Relaxed structures: Zn0.375Cd0.625Se/Zn0.375Cd0.1875Mg0.4375S0.4375Se0.5625 on InP(001)

Each layer is strained to the substrate's lattice, and an alloy is one quasirandom cell.

Bulk Zn0.375Cd0.1875Mg0.4375S0.4375Se0.5625, strained in its (001) plane (3 Cd, 7 Mg, 7 S, 9 Se and 6 Zn atoms), relaxed in r2SCAN+rVV10:
32
Lattice="8.3226 0 0 0 8.3226 0 0 0 11.0531" pbc="T T T"
Cd 8.31 0.077 0.546
Mg 8.216 4.056 0.629
Zn 4.194 0.048 0.657
Mg 4.267 4.153 0.748
Se 2.042 4.14 2.011
Se 6.176 0.096 2.132
S 6.285 4.106 2.117
Se 2.165 8.313 2.067
Mg 2.022 2.09 3.514
Zn 6.281 2.18 3.47
Mg 2.023 6.19 3.516
Mg 6.299 6.18 3.459
S 8.231 2.148 4.789
Se 4.239 2.223 4.836
Se 4.181 6.113 4.911
S 8.3 6.151 4.868
Cd 8.228 0.014 6.188
Cd 4.247 0.04 6.286
Mg 8.27 4.114 6.277
Zn 4.193 4.131 6.37
S 2.127 4.076 7.559
Se 2.047 0.072 7.711
S 6.178 4.151 7.656
S 6.27 0.013 7.791
Zn 6.264 2.108 8.936
Mg 2.135 6.133 8.92
Zn 6.217 6.221 8.896
Zn 2.054 2.179 8.958
S 8.306 2.169 10.144
Se 8.259 6.147 10.229
Se 4.175 2.069 10.291
Se 4.253 6.29 10.369

A superlattice of the two layers (19 Cd, 12 Mg, 10 S, 38 Se and 17 Zn atoms), relaxed in r2SCAN:
96
Lattice="8.3226 0 0 0 8.3226 0 0 0 34.6311" pbc="T T T"
Zn 8.289 0.072 0.707
Cd 8.298 4.129 0.721
Cd 4.187 0.054 0.863
Cd 4.173 4.114 0.889
Se 1.922 0.144 2.221
Se 6.397 0.128 2.279
Se 2.025 4.053 2.383
Se 6.287 4.052 2.422
Cd 2.014 6.313 3.736
Zn 2.009 2.046 3.787
Zn 6.293 2.044 3.821
Cd 6.303 6.298 3.784
Se 4.145 1.957 5.084
Se 0 2.076 5.252
Se 4.145 6.35 5.265
Se 0.013 6.242 5.426
Zn 4.153 0.037 6.634
Cd 4.16 4.103 6.649
Zn 0.001 0.036 6.669
Zn 0.008 4.122 6.673
Se 2.082 0.019 7.989
Se 6.235 0.018 7.981
Se 1.968 4.159 8.123
Se 6.36 4.159 8.116
Cd 2.022 2.04 9.666
Cd 6.308 2.038 9.664
Cd 2.024 6.3 9.67
Cd 6.305 6.3 9.667
Se 4.164 2.073 11.161
Se 4.164 6.25 11.205
Se 0.006 1.965 11.347
Se 0.004 6.368 11.388
Zn 0.018 0.032 12.847
Cd 4.155 0.025 12.796
Cd 0.007 4.145 12.837
Cd 4.16 4.137 12.766
Se 1.995 0.088 14.314
Se 6.337 0.106 14.277
Se 2.117 4.067 14.414
Se 6.212 4.063 14.399
Zn 2.098 2.049 15.8
Zn 6.226 2.043 15.787
Cd 6.222 6.292 15.803
Cd 2.113 6.271 15.865
Se 8.315 2.117 17.111
Se 4.172 1.991 17.203
Se 8.303 6.185 17.377
Se 4.194 6.312 17.475
Zn 4.186 0.073 18.778
Cd 8.32 0.077 18.766
Mg 4.23 4.078 18.751
Mg 8.254 4.07 18.751
Se 2.071 4.124 20.121
Se 2.192 0.022 20.234
S 6.252 4.071 20.154
Se 6.148 0.077 20.272
Mg 6.276 6.122 21.533
Zn 6.276 2.182 21.559
Mg 2.037 6.191 21.611
Mg 2.024 2.118 21.663
Se 4.247 2.218 22.949
S 8.219 2.163 22.895
S 8.291 6.142 22.927
Se 4.182 6.094 23.006
Cd 8.22 0.003 24.262
Cd 4.245 0.02 24.373
Mg 8.277 4.139 24.37
Zn 4.191 4.125 24.472
S 2.123 4.079 25.645
S 6.183 4.152 25.733
Se 2.04 0.062 25.799
S 6.269 0.003 25.882
Zn 6.262 2.112 27.002
Zn 2.051 2.179 27.041
Mg 2.137 6.128 27.01
Zn 6.211 6.207 26.983
S 8.302 2.193 28.22
Se 8.261 6.114 28.295
Se 4.175 2.081 28.376
Se 4.25 6.245 28.459
Cd 8.307 0.065 29.606
Zn 4.196 0.032 29.751
Mg 8.226 4.061 29.787
Mg 4.259 4.131 29.942
Se 2.152 8.32 31.12
Se 6.193 0.065 31.195
Se 2.02 4.172 31.207
S 6.31 4.102 31.306
Mg 2.001 2.054 32.602
Zn 6.322 2.105 32.576
Mg 6.33 6.22 32.606
Mg 1.992 6.279 32.649
S 8.252 1.977 33.932
Se 4.228 2.1 33.854
Se 4.173 6.232 33.973
S 8.307 6.375 34.063
